Relaxed structures from a DFT study of the reaction O-Hf(NEt2)3* → O-Hf(NHEt)(NEt2)2* + CH2=CH2 (alkene elimination; following O-H* + Hf(NEt2)4 → O-Hf(NEt2)3* + HNEt2; the grafted Hf is bonded to one O and one OH of the surface) on α-cristobalite SiO2(101) with 4.9 single silanols per nm²

They can include metastable forms and reference structures, such as a clean host or a free molecule. Learned potentials proposed many of the starting structures, and made any amorphous part.

A slab (C10H41HfN3O64Si32), relaxed in r2SCAN+rVV10 with the first 40 atoms held:
151
Lattice="12.8567 0 0 -2.0524 12.6918 0 0 0 27.5" pbc="T T F"
H 7.08 2.814 6
H 3.353 5.987 6
H -0.375 9.16 6
H 8.755 12.333 6
H 1.73 0.184 6.474
H 10.859 3.357 6.474
H 7.132 6.53 6.474
H 3.405 9.703 6.474
O 5.86 1.102 7.332
O 2.133 4.275 7.332
O 11.262 7.448 7.332
O 7.535 10.621 7.332
Si 6.589 2.542 7.355
Si 2.862 5.715 7.355
Si -0.866 8.888 7.355
Si 8.264 12.061 7.355
Si 2.254 0.294 7.843
O 9.266 0.518 7.774
Si 11.383 3.467 7.843
O 5.539 3.691 7.774
Si 7.656 6.64 7.843
O 1.812 6.864 7.774
Si 3.929 9.813 7.843
O 10.942 10.037 7.774
O 0 2.816 7.898
O 9.129 5.989 7.898
O 5.402 9.162 7.898
O 1.675 12.335 7.898
Si 5.232 0.017 8.345
O 2.383 1.84 8.29
Si 1.505 3.19 8.345
O 11.512 5.013 8.29
Si 10.634 6.363 8.345
O 7.785 8.186 8.29
Si 6.907 9.536 8.345
O 4.058 11.358 8.29
O 7.806 2.577 8.414
O 4.078 5.75 8.414
O 0.351 8.923 8.414
O 9.48 12.096 8.414
Si 1.651 8.062 8.85
Si 9.108 1.72 8.853
O 10.407 2.677 8.864
Si 5.379 4.893 8.852
O 6.679 5.851 8.862
O 2.951 9.021 8.863
Si 10.78 11.238 8.854
O -0.776 12.194 8.863
O 5.219 0.676 9.816
O 1.522 3.831 9.823
O 10.653 7.005 9.824
O 6.91 10.188 9.824
O 1.469 7.445 10.331
O 10.585 10.661 10.35
O 8.94 1.144 10.357
O 5.207 4.319 10.351
O 9.184 5.361 11.249
O 5.453 8.541 11.246
Si 4.539 0.465 11.263
O 0.069 2.182 11.26
Si 0.853 3.601 11.268
Si 9.978 6.773 11.265
Si 6.249 9.949 11.272
O 1.705 11.742 11.259
O 3.555 1.689 11.62
O -0.172 4.813 11.585
O 8.963 7.984 11.594
O 5.233 11.152 11.641
Si 9.414 1.372 11.891
Si 5.668 4.551 11.886
Si 1.936 7.699 11.86
Si 11.079 10.867 11.882
O 3.405 7.089 12.147
O -0.316 10.241 12.116
O 10.877 0.765 12.181
O 7.134 3.931 12.167
O 5.802 6.123 12.235
O 2.062 9.273 12.157
O 5.746 0.499 12.347
O 9.517 2.94 12.255
O -1.661 12.434 12.252
Si 12.436 1.127 12.397
O 1.998 3.642 12.403
Si 8.681 4.314 12.386
O 11.133 6.79 12.398
Si 4.949 7.484 12.375
O 7.415 9.969 12.393
Si 1.234 10.648 12.375
Si -0.39 5.935 12.735
Si 8.74 9.107 12.743
Si 4.999 12.331 12.718
O 8.344 0.596 12.834
Si 3.331 2.799 12.795
O 4.605 3.803 12.839
O 0.875 6.938 12.82
O 10.012 10.096 12.832
O 5.174 8.154 13.845
O 1.545 11.229 13.824
O -0.163 1.783 13.867
O 8.923 4.983 13.855
H 0.757 1.778 14.173
O 3.022 2.138 14.223
H 9.838 4.959 14.169
O -0.728 5.214 14.159
H 6.088 8.166 14.162
O 8.386 8.387 14.163
O 4.608 11.691 14.187
H 6.224 1.885 14.34
H -0.305 4.368 14.337
H 8.77 7.52 14.328
H 4.943 10.819 14.439
H 2.529 8.57 14.718
H 3.756 1.694 14.794
H -1.045 10.48 15.176
H 2.014 0.077 15.296
C 6.113 1.834 15.427
H 10.6 11.753 15.391
Hf 2.496 11.646 15.514
H 5.104 3.741 15.58
N 4.925 1.02 15.741
H 6.867 3.844 15.683
H 7.032 1.37 15.811
C 2.283 8.397 15.768
H 2.101 7.329 15.891
H 6.436 10.532 15.883
C -1.419 11.239 15.868
C 5.998 3.249 15.97
H 1.352 8.925 15.998
C -0.312 12.231 16.21
H 4.316 8.274 16.407
N 3.679 10.285 16.473
H 4.552 1.323 16.638
C 3.426 8.865 16.652
N 0.901 11.613 16.75
H 11.054 10.732 16.755
H 1.356 0.308 16.896
C 6.163 10.275 16.91
H 6.221 9.191 17.014
H 5.937 3.242 17.062
H 4.789 11.899 17.193
C 4.776 10.803 17.281
H 6.922 10.71 17.564
H 3.193 8.658 17.71
H -0.039 10.215 18.022
C 0.745 10.985 18.052
H 1.679 10.464 18.278
H 4.591 10.588 18.346
H -0.527 12.455 19.044
H 3.259 0.047 19.237
C 0.437 11.964 19.182
H 0.407 11.442 20.14

A slab (C10H41HfN3O64Si32), relaxed in r2SCAN+rVV10 with the first 40 atoms held:
151
Lattice="12.8567 0 0 -2.0524 12.6918 0 0 0 27.5" pbc="T T F"
H 7.08 2.814 6
H 3.353 5.987 6
H -0.375 9.16 6
H 8.755 12.333 6
H 1.73 0.184 6.474
H 10.859 3.357 6.474
H 7.132 6.53 6.474
H 3.405 9.703 6.474
O 5.86 1.102 7.332
O 2.133 4.275 7.332
O 11.262 7.448 7.332
O 7.535 10.621 7.332
Si 6.589 2.542 7.355
Si 2.862 5.715 7.355
Si -0.866 8.888 7.355
Si 8.264 12.061 7.355
Si 2.254 0.294 7.843
O 9.266 0.518 7.774
Si 11.383 3.467 7.843
O 5.539 3.691 7.774
Si 7.656 6.64 7.843
O 1.812 6.864 7.774
Si 3.929 9.813 7.843
O 10.942 10.037 7.774
O 0 2.816 7.898
O 9.129 5.989 7.898
O 5.402 9.162 7.898
O 1.675 12.335 7.898
Si 5.232 0.017 8.345
O 2.383 1.84 8.29
Si 1.505 3.19 8.345
O 11.512 5.013 8.29
Si 10.634 6.363 8.345
O 7.785 8.186 8.29
Si 6.907 9.536 8.345
O 4.058 11.358 8.29
O 7.806 2.577 8.414
O 4.078 5.75 8.414
O 0.351 8.923 8.414
O 9.48 12.096 8.414
Si 9.108 1.72 8.853
O 10.407 2.677 8.865
Si 5.379 4.893 8.851
O 6.68 5.851 8.863
Si 1.651 8.063 8.85
O 2.951 9.021 8.864
Si 10.781 11.238 8.853
O -0.776 12.195 8.864
O 5.221 0.673 9.818
O 1.521 3.831 9.823
O 10.653 7.005 9.824
O 6.911 10.189 9.823
O 1.47 7.448 10.332
O 10.586 10.662 10.349
O 8.937 1.145 10.357
O 5.207 4.318 10.351
O 9.187 5.357 11.248
O 5.449 8.541 11.24
Si 4.538 0.461 11.264
O 0.068 2.18 11.259
Si 0.851 3.6 11.268
Si 9.978 6.771 11.264
Si 6.247 9.947 11.269
O 1.702 11.74 11.259
O 3.556 1.688 11.621
O -0.173 4.812 11.586
O 8.96 7.98 11.593
O 5.231 11.151 11.637
Si 9.411 1.37 11.891
Si 5.669 4.551 11.886
Si 1.935 7.701 11.863
Si 11.077 10.866 11.882
O -0.318 10.24 12.118
O 10.875 0.762 12.175
O 7.133 3.932 12.168
O 5.802 6.123 12.233
O 3.404 7.091 12.15
O 2.06 9.274 12.164
O 9.514 2.937 12.258
O -1.664 12.433 12.254
O 5.742 0.491 12.354
Si 12.432 1.126 12.395
O 1.997 3.64 12.403
Si 8.682 4.313 12.386
O 11.133 6.791 12.397
Si 4.949 7.485 12.372
O 7.412 9.966 12.391
Si 1.231 10.65 12.379
Si -0.391 5.934 12.735
Si 8.737 9.103 12.74
Si 4.998 12.326 12.718
O 8.342 0.593 12.834
Si 3.331 2.799 12.794
O 4.605 3.804 12.838
O 0.875 6.936 12.822
O 10.009 10.093 12.828
O 5.187 8.157 13.84
O 1.541 11.234 13.826
O -0.173 1.785 13.865
O 8.924 4.983 13.855
H 0.744 1.774 14.178
O 3.023 2.142 14.224
H 9.839 4.96 14.168
O -0.731 5.214 14.159
H 6.102 8.143 14.155
O 8.381 8.384 14.16
O 4.614 11.676 14.185
H 6.219 1.904 14.327
H -0.31 4.367 14.337
H 8.772 7.52 14.328
H 4.983 10.817 14.429
H 2.628 8.6 14.731
H 3.76 1.703 14.792
H -0.955 10.499 15.031
H 1.947 0.127 15.309
C 6.121 1.851 15.415
H 10.586 11.64 15.353
Hf 2.488 11.667 15.519
H 5.11 3.755 15.584
N 4.94 1.032 15.742
H 6.873 3.862 15.672
H 7.046 1.389 15.787
C 2.342 8.425 15.771
C -1.383 11.168 15.781
H 2.174 7.354 15.893
C 6.007 3.264 15.964
H 1.391 8.934 15.962
C -0.358 12.22 16.191
H 4.364 8.371 16.498
N 3.662 10.346 16.538
H 4.565 1.344 16.635
H -1.705 10.563 16.631
C 3.432 8.921 16.705
N 0.878 11.653 16.736
H 1.246 0.232 16.907
H 5.738 10.258 16.881
H 5.041 11.873 16.888
H 5.956 3.252 17.056
C 4.857 10.838 17.209
H 3.155 8.683 17.743
C 0.752 11.161 18.099
H -0.187 10.604 18.221
H 1.562 10.449 18.283
C 4.784 10.807 18.733
H 2.082 0.316 19.001
H 3.831 0.096 19.089
H 4.656 9.79 19.106
H 3.941 11.406 19.086
C 0.819 12.269 19.147
H 5.7 11.209 19.17
H 0.712 11.861 20.155

A slab (C10H41HfN3O64Si32), relaxed in r2SCAN+rVV10 with the first 40 atoms held:
151
Lattice="12.8567 0 0 -2.0524 12.6918 0 0 0 27.5" pbc="T T F"
H 7.08 2.814 6
H 3.353 5.987 6
H -0.375 9.16 6
H 8.755 12.333 6
H 1.73 0.184 6.474
H 10.859 3.357 6.474
H 7.132 6.53 6.474
H 3.405 9.703 6.474
O 5.86 1.102 7.332
O 2.133 4.275 7.332
O 11.262 7.448 7.332
O 7.535 10.621 7.332
Si 6.589 2.542 7.355
Si 2.862 5.715 7.355
Si -0.866 8.888 7.355
Si 8.264 12.061 7.355
Si 2.254 0.294 7.843
O 9.266 0.518 7.774
Si 11.383 3.467 7.843
O 5.539 3.691 7.774
Si 7.656 6.64 7.843
O 1.812 6.864 7.774
Si 3.929 9.813 7.843
O 10.942 10.037 7.774
O 0 2.816 7.898
O 9.129 5.989 7.898
O 5.402 9.162 7.898
O 1.675 12.335 7.898
Si 5.232 0.017 8.345
O 2.383 1.84 8.29
Si 1.505 3.19 8.345
O 11.512 5.013 8.29
Si 10.634 6.363 8.345
O 7.785 8.186 8.29
Si 6.907 9.536 8.345
O 4.058 11.358 8.29
O 7.806 2.577 8.414
O 4.078 5.75 8.414
O 0.351 8.923 8.414
O 9.48 12.096 8.414
Si 1.651 8.063 8.85
Si 9.107 1.72 8.853
O 10.407 2.677 8.864
Si 5.379 4.893 8.852
O 6.679 5.85 8.862
O 2.951 9.021 8.863
Si 10.781 11.238 8.854
O -0.776 12.195 8.863
O 5.22 0.673 9.818
O 1.52 3.831 9.823
O 10.652 7.004 9.825
O 6.914 10.189 9.823
O 1.469 7.448 10.331
O 8.936 1.145 10.357
O 5.205 4.319 10.351
O 10.589 10.661 10.351
O 5.45 8.54 11.237
Si 4.538 0.461 11.265
O 0.062 2.184 11.258
Si 0.848 3.602 11.267
O 9.182 5.36 11.25
Si 9.976 6.772 11.265
Si 6.249 9.946 11.268
O 1.696 11.744 11.258
O 3.561 1.691 11.624
O -0.174 4.816 11.584
O 8.961 7.984 11.592
O 5.232 11.149 11.634
Si 9.409 1.372 11.891
Si 5.665 4.554 11.887
Si 1.934 7.705 11.861
Si 11.077 10.869 11.884
O 3.403 7.095 12.15
O -0.318 10.245 12.129
O 10.872 0.764 12.177
O 7.129 3.932 12.168
O 5.801 6.126 12.232
O 2.058 9.279 12.158
O 9.511 2.939 12.257
O -1.666 12.437 12.251
O 5.742 0.482 12.354
Si 12.429 1.129 12.395
O 1.993 3.641 12.403
Si 8.677 4.314 12.388
O 11.13 6.791 12.399
Si 4.948 7.488 12.371
O 7.412 9.966 12.392
Si 1.232 10.655 12.382
Si -0.392 5.937 12.735
Si 8.737 9.105 12.741
Si 5 12.321 12.717
O 8.339 0.595 12.833
Si 3.328 2.804 12.795
O 4.598 3.813 12.839
O 0.872 6.941 12.82
O 10.007 10.097 12.829
O 5.184 8.163 13.838
O 1.553 11.242 13.826
O -0.175 1.789 13.864
O 8.92 4.982 13.857
H 0.743 1.778 14.176
O 3.009 2.144 14.223
H 9.836 4.96 14.17
O -0.729 5.215 14.158
H 6.098 8.148 14.155
O 8.382 8.385 14.16
O 4.627 11.67 14.187
H 6.237 1.832 14.3
H -0.308 4.368 14.335
H 8.774 7.522 14.331
H 4.987 10.804 14.424
H 2.568 8.615 14.661
H 3.728 1.68 14.778
H -0.942 10.536 15.02
H 1.971 0.152 15.341
C 6.023 1.959 15.363
H 10.604 11.672 15.376
H 5.651 2.987 15.457
Hf 2.511 11.658 15.518
N 4.955 1.023 15.744
C 2.261 8.427 15.692
H 2.055 7.361 15.789
C -1.363 11.188 15.788
H 8.02 2.604 15.873
H 1.326 8.965 15.881
H 7.788 0.857 15.969
C 7.313 1.821 16.158
C -0.332 12.229 16.213
H 4.267 8.282 16.445
N 3.65 10.283 16.515
H 4.557 1.329 16.63
C 3.356 8.864 16.649
H -1.68 10.566 16.626
N 0.904 11.646 16.741
H 1.279 0.228 16.945
H 5.716 10.092 16.872
H 5.081 11.732 16.956
H 7.123 1.907 17.231
C 4.856 10.692 17.221
H 3.055 8.62 17.679
C 0.781 11.141 18.1
H -0.174 10.615 18.228
H 1.569 10.401 18.266
C 4.768 10.59 18.741
H 2.187 0.312 19.027
H 3.928 0.028 19.096
H 4.624 9.56 19.067
H 3.932 11.186 19.115
H 5.687 10.959 19.201
C 0.898 12.235 19.159
H 0.786 11.822 20.164

A slab (C10H41HfN3O64Si32), relaxed in r2SCAN+rVV10 with the first 40 atoms held:
151
Lattice="12.8567 0 0 -2.0524 12.6918 0 0 0 27.5" pbc="T T F"
H 7.08 2.814 6
H 3.353 5.987 6
H -0.375 9.16 6
H 8.755 12.333 6
H 1.73 0.184 6.474
H 10.859 3.357 6.474
H 7.132 6.53 6.474
H 3.405 9.703 6.474
O 5.86 1.102 7.332
O 2.133 4.275 7.332
O 11.262 7.448 7.332
O 7.535 10.621 7.332
Si 6.589 2.542 7.355
Si 2.862 5.715 7.355
Si -0.866 8.888 7.355
Si 8.264 12.061 7.355
Si 2.254 0.294 7.843
O 9.266 0.518 7.774
Si 11.383 3.467 7.843
O 5.539 3.691 7.774
Si 7.656 6.64 7.843
O 1.812 6.864 7.774
Si 3.929 9.813 7.843
O 10.942 10.037 7.774
O 0 2.816 7.898
O 9.129 5.989 7.898
O 5.402 9.162 7.898
O 1.675 12.335 7.898
Si 5.232 0.017 8.345
O 2.383 1.84 8.29
Si 1.505 3.19 8.345
O 11.512 5.013 8.29
Si 10.634 6.363 8.345
O 7.785 8.186 8.29
Si 6.907 9.536 8.345
O 4.058 11.358 8.29
O 7.806 2.577 8.414
O 4.078 5.75 8.414
O 0.351 8.923 8.414
O 9.48 12.096 8.414
Si 1.651 8.063 8.849
Si 9.108 1.719 8.853
O 10.407 2.677 8.864
Si 5.379 4.893 8.852
O 6.679 5.85 8.862
O 2.951 9.021 8.863
Si 10.78 11.238 8.853
O -0.776 12.194 8.863
O 5.228 0.669 9.819
O 1.519 3.834 9.823
O 10.653 7.011 9.822
O 6.907 10.191 9.824
O 1.469 7.446 10.33
O 10.584 10.66 10.348
O 8.943 1.142 10.357
O 5.204 4.317 10.351
O 9.18 5.375 11.246
Si 4.545 0.478 11.267
O 0.065 2.194 11.268
Si 0.85 3.612 11.268
Si 9.976 6.785 11.262
O 5.444 8.557 11.253
Si 6.244 9.961 11.272
O 1.707 11.758 11.285
O 3.563 1.712 11.594
O -0.171 4.826 11.585
O 8.964 8 11.591
O 5.234 11.172 11.637
Si 9.416 1.381 11.89
Si 5.67 4.556 11.884
Si 1.937 7.706 11.858
Si 11.079 10.872 11.878
O 3.402 7.093 12.15
O 2.065 9.281 12.148
O -0.316 10.244 12.113
O 10.877 0.772 12.188
O 9.521 2.951 12.24
O 7.136 3.939 12.162
O 5.802 6.13 12.22
O -1.659 12.441 12.238
O 5.748 0.526 12.359
Si 12.437 1.132 12.399
O 2 3.655 12.402
Si 8.683 4.323 12.38
O 11.13 6.801 12.397
Si 4.946 7.489 12.375
O 7.412 9.981 12.393
Si 1.232 10.651 12.385
Si -0.393 5.949 12.734
Si 8.738 9.12 12.74
Si 4.999 12.347 12.718
O 8.344 0.614 12.839
Si 3.333 2.809 12.778
O 4.608 3.812 12.844
O 0.872 6.952 12.82
O 10.011 10.11 12.832
O 5.173 8.145 13.85
O 1.53 11.206 13.845
O -0.153 1.773 13.873
O 8.928 4.985 13.851
H 0.77 1.77 14.168
O 3.019 2.117 14.194
H 9.843 4.959 14.164
O -0.731 5.231 14.159
H 6.088 8.166 14.163
O 8.383 8.403 14.161
O 4.607 11.706 14.185
H 8.793 7.551 14.345
H -0.287 4.399 14.353
H 4.964 10.848 14.453
H 3.765 1.634 14.693
H 2.467 8.582 14.712
H -1.032 10.459 15.21
H 2.028 0.055 15.349
H 5.807 1.274 15.26
H 10.613 11.728 15.44
Hf 2.488 11.6 15.539
N 4.944 0.959 15.697
C 2.242 8.402 15.766
H 6.461 10.362 15.752
H 2.036 7.336 15.877
C -1.404 11.211 15.91
H 1.328 8.947 16.024
C -0.299 12.202 16.26
H 4.281 8.21 16.354
H 4.665 2.88 16.527
N 3.714 10.241 16.464
C 3.417 8.826 16.629
C 4.643 1.83 16.843
C 6.215 10.095 16.784
H 11.072 10.696 16.794
N 0.914 11.582 16.797
H 6.224 9.008 16.86
H 1.367 0.274 16.95
H 3.617 1.619 17.156
C 4.875 10.686 17.226
H 4.94 11.779 17.158
H 7.022 10.477 17.412
H 6.62 1.81 17.726
H 3.202 8.611 17.69
C 5.583 1.63 18.021
H 0.007 10.15 18.056
C 0.762 10.95 18.098
H 1.712 10.462 18.336
H 4.729 10.457 18.295
H 5.513 0.606 18.399
H 5.341 2.313 18.839
H -0.586 12.357 19.08
C 0.401 11.915 19.223
H 3.183 0.033 19.283
H 0.388 11.392 20.181

A slab (C10H41HfN3O64Si32), relaxed in r2SCAN+rVV10 with the first 40 atoms held:
151
Lattice="12.8567 0 0 -2.0524 12.6918 0 0 0 27.5" pbc="T T F"
H 7.08 2.814 6
H 3.353 5.987 6
H -0.375 9.16 6
H 8.755 12.333 6
H 1.73 0.184 6.474
H 10.859 3.357 6.474
H 7.132 6.53 6.474
H 3.405 9.703 6.474
O 5.86 1.102 7.332
O 2.133 4.275 7.332
O 11.262 7.448 7.332
O 7.535 10.621 7.332
Si 6.589 2.542 7.355
Si 2.862 5.715 7.355
Si -0.866 8.888 7.355
Si 8.264 12.061 7.355
Si 2.254 0.294 7.843
O 9.266 0.518 7.774
Si 11.383 3.467 7.843
O 5.539 3.691 7.774
Si 7.656 6.64 7.843
O 1.812 6.864 7.774
Si 3.929 9.813 7.843
O 10.942 10.037 7.774
O 0 2.816 7.898
O 9.129 5.989 7.898
O 5.402 9.162 7.898
O 1.675 12.335 7.898
Si 5.232 0.017 8.345
O 2.383 1.84 8.29
Si 1.505 3.19 8.345
O 11.512 5.013 8.29
Si 10.634 6.363 8.345
O 7.785 8.186 8.29
Si 6.907 9.536 8.345
O 4.058 11.358 8.29
O 7.806 2.577 8.414
O 4.078 5.75 8.414
O 0.351 8.923 8.414
O 9.48 12.096 8.414
Si 9.108 1.72 8.852
O 10.407 2.678 8.864
Si 5.378 4.892 8.853
O 6.679 5.85 8.863
Si 1.65 8.063 8.851
O 2.952 9.02 8.864
Si 10.782 11.238 8.853
O -0.776 12.197 8.863
O 5.211 0.698 9.804
O 1.525 3.831 9.824
O 10.654 7.005 9.824
O 6.906 10.172 9.832
O 1.464 7.462 10.338
O 10.601 10.657 10.349
O 8.943 1.145 10.357
O 5.202 4.312 10.351
Si 4.539 0.457 11.249
O 9.18 5.358 11.243
O 1.727 11.722 11.22
O 0.073 2.182 11.26
Si 0.858 3.6 11.27
Si 9.976 6.769 11.262
O 5.46 8.535 11.292
Si 6.257 9.942 11.288
O 3.538 1.657 11.642
O -0.164 4.813 11.589
O 8.961 7.98 11.592
O 5.248 11.153 11.648
Si 9.423 1.375 11.888
Si 5.666 4.533 11.887
Si 1.934 7.701 11.87
Si 11.094 10.866 11.88
O 3.397 7.074 12.142
O -0.295 10.255 12.129
O 10.884 0.764 12.177
O 7.135 3.918 12.16
O 5.793 6.103 12.243
O 2.072 9.27 12.192
O -1.655 12.434 12.248
O 5.758 0.497 12.315
O 9.525 2.942 12.253
Si 12.442 1.126 12.396
O 2.003 3.632 12.407
Si 8.68 4.311 12.381
O 11.13 6.785 12.397
Si 4.938 7.463 12.397
O 7.431 9.972 12.401
Si 1.259 10.66 12.368
Si -0.392 5.934 12.738
Si 8.752 9.102 12.742
Si 5.008 12.341 12.711
O 8.357 0.6 12.835
Si 3.327 2.78 12.807
O 4.608 3.774 12.84
O 0.87 6.94 12.827
O 10.029 10.086 12.823
O 8.917 4.981 13.85
O 1.598 11.298 13.789
O -0.159 1.776 13.868
O 5.136 8.09 13.89
H 0.762 1.782 14.171
O 2.992 2.133 14.239
H 9.83 4.952 14.169
O -0.738 5.215 14.16
H 6.052 8.131 14.197
O 8.409 8.383 14.165
O 4.572 11.76 14.184
H 6.078 1.592 14.347
H 8.786 7.511 14.323
H -0.294 4.383 14.357
H 5.117 11.163 14.708
H 3.68 1.679 14.84
H -1.022 10.344 15.009
H 10.582 11.578 15.215
H -0.086 12.662 15.252
C 5.928 1.865 15.391
H 5.603 2.916 15.367
Hf 2.451 11.675 15.536
H 8.031 2.308 15.551
H 3.899 9.475 15.698
C -1.443 11.07 15.707
N 4.827 1.048 15.932
C 7.262 1.785 16.125
C -0.383 12.077 16.132
H 7.577 0.746 16.25
N 3.69 10.251 16.327
H 11.01 10.524 16.561
N 0.822 11.473 16.702
H 1.233 0.113 16.831
H 7.213 2.25 17.11
H 3.216 1.456 17.218
C 4.299 1.614 17.189
H 4.455 2.701 17.176
H 4.324 7.814 17.414
C 4.243 9.959 17.644
H 0.049 9.77 17.681
H 5.335 10.092 17.655
C 0.601 10.694 17.912
C 3.916 8.548 18.113
H 2.836 8.394 18.162
H 1.577 10.372 18.281
H 3.85 10.689 18.359
C 4.901 1.029 18.463
H 5.983 1.15 18.496
H 2.624 12.653 18.531
H -1.167 11.66 18.748
C -0.133 11.442 19.021
H 4.344 8.349 19.098
H 4.475 1.51 19.347
H 0.362 12.387 19.252
H -0.155 10.835 19.928
